Relaxed structures: I4/mmm ZrH2(101) on I-42d AgAlTe2(110)

11 cells of ZrH2(101) on 2 of AgAlTe2(110), with [1-5-1] along [1-10]; the film is strained by +1.6% and −2.8% in the plane and +0.7% along its normal. The learned potential PET-MAD placed the film on the substrate, for up to three pairs of terminations. DFT then relaxed up to 6 Å on each side of the interface, with the rest of the substrate held and the rest of the film rigid, and the same atoms of each slab alone.

The interface (18 Ag, 18 Al, 88 H, 36 Te and 44 Zr atoms), relaxed in r2SCAN+rVV10:
204
Lattice="5.355 7.1874 0 -9.6467 7.1874 0 0 0 43.2" pbc="T T F"
Te 0.201 2.845 6.521
Te -1.945 10.032 6.521
Te -4.881 6.291 7.168
Te 2.62 6.29 7.168
Ag -0.341 0.499 7.789
Al 2.142 3.804 7.783
Ag -2.487 7.686 7.789
Al -0.003 10.992 7.783
Ag -0.656 3.458 9.07
Ag -2.802 10.646 9.07
Te -3.523 2.705 9.259
Al -5.912 7.269 9.347
Al 1.588 7.269 9.347
Te -5.669 9.892 9.259
Te -8.35 6.293 9.494
Te -0.849 6.293 9.494
Te -4.636 6.362 11.482
Te 2.865 6.362 11.482
Al 0 0 11.573
Ag -4.823 3.594 11.573
Ag 2.677 3.594 11.573
Al -2.146 7.187 11.573
Te 0.079 2.622 11.664
Te -2.067 9.81 11.664
Te -0.994 6.216 13.723
Te -3.14 13.403 13.723
Al -1.073 3.594 13.814
Ag -5.896 7.187 13.814
Ag 1.605 7.187 13.814
Al -3.219 10.781 13.814
Te -3.563 2.768 13.905
Te -5.709 9.956 13.905
Te 0.187 2.768 15.964
Te -1.959 9.956 15.964
Ag 0 0 16.055
Al -4.823 3.594 16.055
Al 2.677 3.594 16.055
Te -4.745 6.216 16.145
Te 2.756 6.216 16.145
Ag -2.146 7.187 16.055
Te -5.818 9.81 18.204
Te 1.683 9.81 18.204
Ag -1.073 3.594 18.295
Al -5.896 7.187 18.295
Al 1.605 7.187 18.295
Ag -3.219 10.781 18.295
Te -8.386 6.362 18.386
Te -0.886 6.362 18.386
Te 2.865 6.308 20.418
Ag 0.363 10.858 20.416
Te -4.678 6.411 20.481
Al -2.173 7.232 20.504
Te 0.213 2.534 20.554
Ag -6.829 10.726 20.636
Al -4.285 14.284 20.562
Te -2.19 9.838 20.694
Al -1.183 3.518 22.501
Te -1.114 6.136 22.632
Te 1.746 9.822 22.609
Ag 1.48 7.007 22.75
Ag -6.102 7.357 22.669
Te -3.252 13.345 22.78
Al -3.169 10.674 23.025
Te -5.769 10.047 23.109
Te 3.323 6.835 24.846
Te -0.017 3.212 24.915
Te -1.836 9.305 24.851
Al -3.66 3.648 25.009
Te -5.535 5.619 24.997
Al 2.703 4.228 25.09
Ag -2.544 6.18 25.071
Ag -7.748 7.983 25.063
H -5.006 10.596 26.621
H 0.305 8.536 26.694
H -3.936 13.763 26.691
H -0.688 5.424 26.816
H -1.817 2.014 26.851
H -1.918 11.306 26.884
H -6.041 7.416 27.008
H -2.949 7.96 27.001
H 1.437 2.743 27.099
H -3.935 4.647 27.119
H 2.381 5.944 27.166
Zr -2.095 3.992 27.298
Zr -0.081 10.519 27.276
Zr 0.042 1.362 27.357
Zr -7.49 6.032 27.406
Zr 2.089 7.893 27.391
Zr -3.266 9.923 27.443
Zr -5.389 12.501 27.393
Zr -4.286 6.623 27.516
Zr -1.117 7.278 27.515
Zr -6.391 9.297 27.513
Zr 1.015 4.654 27.584
H 3.946 7.231 28.121
H 1.772 9.837 28.12
H -3.568 11.851 28.143
H -0.371 3.233 28.182
H -5.724 5.232 28.178
H -2.463 5.878 28.206
H 0.695 6.591 28.206
H -7.831 7.919 28.206
H -4.616 8.547 28.211
H -1.437 9.221 28.151
H 2.882 3.995 28.266
H 0.033 1.273 29.488
H -2.124 3.874 29.493
H -7.464 5.863 29.501
H 2.176 7.802 29.503
H -3.179 9.784 29.542
H 0.028 10.441 29.46
H -5.33 12.4 29.515
H 1.102 4.542 29.61
H -4.246 6.487 29.582
H -1.044 7.166 29.555
H -6.389 9.128 29.569
Zr 3.974 7.122 30.243
Zr 1.826 9.732 30.211
Zr -0.317 3.173 30.251
Zr -5.667 5.145 30.251
Zr -2.431 5.783 30.262
Zr 0.77 6.479 30.294
Zr -7.811 7.769 30.262
Zr -4.577 8.433 30.293
Zr -1.37 9.1 30.264
Zr -6.712 11.054 30.295
Zr -3.519 11.709 30.255
H -1.714 1.822 30.957
H 1.521 2.483 30.968
H -3.84 4.432 30.951
H -0.614 5.08 30.977
H 2.596 5.767 30.97
H -5.983 7.052 30.971
H -2.748 7.702 30.975
H 0.445 8.383 30.968
H -4.897 10.338 30.976
H -1.703 10.989 30.963
H -3.848 13.601 30.963
H -0.187 2.964 32.34
H -5.545 4.924 32.34
H -2.331 5.577 32.34
H 0.884 6.231 32.34
H 4.098 6.884 32.34
H -7.689 7.538 32.34
H -4.475 8.191 32.34
H -1.26 8.844 32.34
H 1.954 9.498 32.34
H -6.619 10.805 32.34
H -3.404 11.458 32.34
Zr -1.576 1.615 33.042
Zr 1.638 2.269 33.042
Zr -3.72 4.229 33.042
Zr -0.506 4.882 33.042
Zr 2.709 5.535 33.042
Zr -5.864 6.842 33.042
Zr -2.65 7.496 33.042
Zr 0.565 8.149 33.042
Zr -4.794 10.109 33.042
Zr -1.579 10.763 33.042
Zr -3.724 13.376 33.042
H 0.249 0.891 33.811
H -1.895 3.505 33.811
H 1.319 4.158 33.811
H -7.254 5.465 33.811
H -4.039 6.118 33.811
H -0.825 6.771 33.811
H 2.389 7.425 33.811
H -6.183 8.732 33.811
H -2.969 9.385 33.811
H 0.245 10.038 33.811
H -5.113 11.999 33.811
H -1.439 1.33 35.167
H -3.583 3.943 35.167
H -0.369 4.597 35.167
H 2.845 5.25 35.167
H -5.727 6.557 35.167
H -2.513 7.21 35.167
H 0.701 7.864 35.167
H -7.871 9.171 35.167
H -4.657 9.824 35.167
H -1.443 10.477 35.167
H -3.587 13.091 35.167
Zr 0.386 0.612 35.838
Zr -1.758 3.226 35.838
Zr 1.456 3.879 35.838
Zr -3.903 5.839 35.838
Zr -0.688 6.493 35.838
Zr 2.526 7.146 35.838
Zr -6.047 8.453 35.838
Zr -2.832 9.106 35.838
Zr 0.382 9.76 35.838
Zr -4.976 11.72 35.838
Zr -1.762 12.373 35.838
H 0.045 2.552 36.696
H -5.314 4.512 36.696
H -2.099 5.166 36.696
H 1.115 5.819 36.696
H 4.329 6.472 36.696
H -7.458 7.126 36.696
H -4.244 7.779 36.696
H -1.029 8.433 36.696
H 2.185 9.086 36.696
H -6.388 10.393 36.696
H -3.173 11.046 36.696

The strained slab of I4/mmm ZrH2(101) alone (88 H and 44 Zr atoms), relaxed in r2SCAN+rVV10:
132
Lattice="5.355 7.1874 0 -9.6467 7.1874 0 0 0 24" pbc="T T F"
H -1.941 2.297 6.959
H 1.273 2.95 6.959
H -4.085 4.91 6.959
H -0.871 5.564 6.959
H 2.344 6.217 6.959
H -6.229 7.524 6.959
H -3.015 8.177 6.959
H 0.199 8.831 6.959
H -5.159 10.791 6.959
H -1.945 11.444 6.959
H -4.089 14.058 6.959
Zr -0.141 1.621 7.82
Zr -2.285 4.235 7.82
Zr 0.929 4.888 7.82
Zr -7.644 6.195 7.82
Zr -4.429 6.848 7.82
Zr -1.215 7.502 7.82
Zr 1.999 8.155 7.82
Zr -6.573 9.462 7.82
Zr -3.359 10.115 7.82
Zr -0.144 10.769 7.82
Zr -5.503 12.729 7.82
H -3.677 2.871 8.485
H -0.463 3.524 8.485
H 2.751 4.177 8.485
H -5.822 5.484 8.485
H -2.607 6.138 8.485
H 0.607 6.791 8.485
H 3.822 7.444 8.485
H -7.966 8.098 8.485
H -4.751 8.751 8.485
H -1.537 9.405 8.485
H -3.681 12.018 8.485
H -0.035 1.411 9.843
H -2.179 4.025 9.843
H 1.035 4.678 9.843
H -7.538 5.985 9.843
H -4.324 6.638 9.843
H -1.109 7.292 9.843
H 2.105 7.945 9.843
H -6.468 9.252 9.843
H -3.253 9.905 9.843
H -0.039 10.559 9.843
H -5.397 12.519 9.843
Zr -0.352 3.304 10.612
Zr 2.862 3.957 10.612
Zr -5.71 5.264 10.612
Zr -2.496 5.917 10.612
Zr 0.718 6.571 10.612
Zr 3.933 7.224 10.612
Zr -7.854 7.877 10.612
Zr -4.64 8.531 10.612
Zr -1.426 9.184 10.612
Zr 1.789 9.838 10.612
Zr -3.57 11.798 10.612
H -1.745 1.937 11.309
H 1.47 2.591 11.309
H -3.888 4.551 11.309
H -0.674 5.204 11.309
H 2.54 5.858 11.309
H -6.033 7.165 11.309
H -2.818 7.818 11.309
H 0.396 8.471 11.309
H -4.962 10.431 11.309
H -1.748 11.085 11.309
H -3.892 13.698 11.309
H -0.219 3.021 12.675
H -5.577 4.982 12.675
H -2.363 5.635 12.675
H 0.851 6.288 12.675
H 4.066 6.942 12.675
H -7.721 7.595 12.675
H -4.507 8.248 12.675
H -1.293 8.902 12.675
H 1.922 9.555 12.675
H -6.651 10.862 12.675
H -3.437 11.516 12.675
Zr -1.608 1.673 13.377
Zr 1.606 2.326 13.377
Zr -3.752 4.286 13.377
Zr -0.538 4.94 13.377
Zr 2.676 5.593 13.377
Zr -5.896 6.9 13.377
Zr -2.682 7.553 13.377
Zr 0.532 8.207 13.377
Zr -4.826 10.167 13.377
Zr -1.612 10.82 13.377
Zr -3.756 13.434 13.377
H 0.217 0.949 14.146
H -1.927 3.562 14.146
H 1.287 4.215 14.146
H -7.286 5.522 14.146
H -4.072 6.176 14.146
H -0.857 6.829 14.146
H 2.357 7.482 14.146
H -6.216 8.789 14.146
H -3.001 9.443 14.146
H 0.213 10.096 14.146
H -5.145 12.056 14.146
H -1.471 1.387 15.502
H -3.615 4.001 15.502
H -0.401 4.654 15.502
H 2.813 5.308 15.502
H -5.76 6.614 15.502
H -2.545 7.268 15.502
H 0.669 7.921 15.502
H -7.904 9.228 15.502
H -4.689 9.882 15.502
H -1.475 10.535 15.502
H -3.619 13.148 15.502
Zr 0.354 0.67 16.173
Zr -1.791 3.283 16.173
Zr 1.424 3.937 16.173
Zr -3.935 5.897 16.173
Zr -0.72 6.55 16.173
Zr 2.494 7.204 16.173
Zr -6.079 8.51 16.173
Zr -2.864 9.164 16.173
Zr 0.35 9.817 16.173
Zr -5.008 11.777 16.173
Zr -1.794 12.431 16.173
H 0.012 2.61 17.03
H -5.346 4.57 17.03
H -2.132 5.223 17.03
H 1.083 5.877 17.03
H 4.297 6.53 17.03
H -7.49 7.183 17.03
H -4.276 7.837 17.03
H -1.061 8.49 17.03
H 2.153 9.144 17.03
H -6.42 10.45 17.03
H -3.205 11.104 17.03
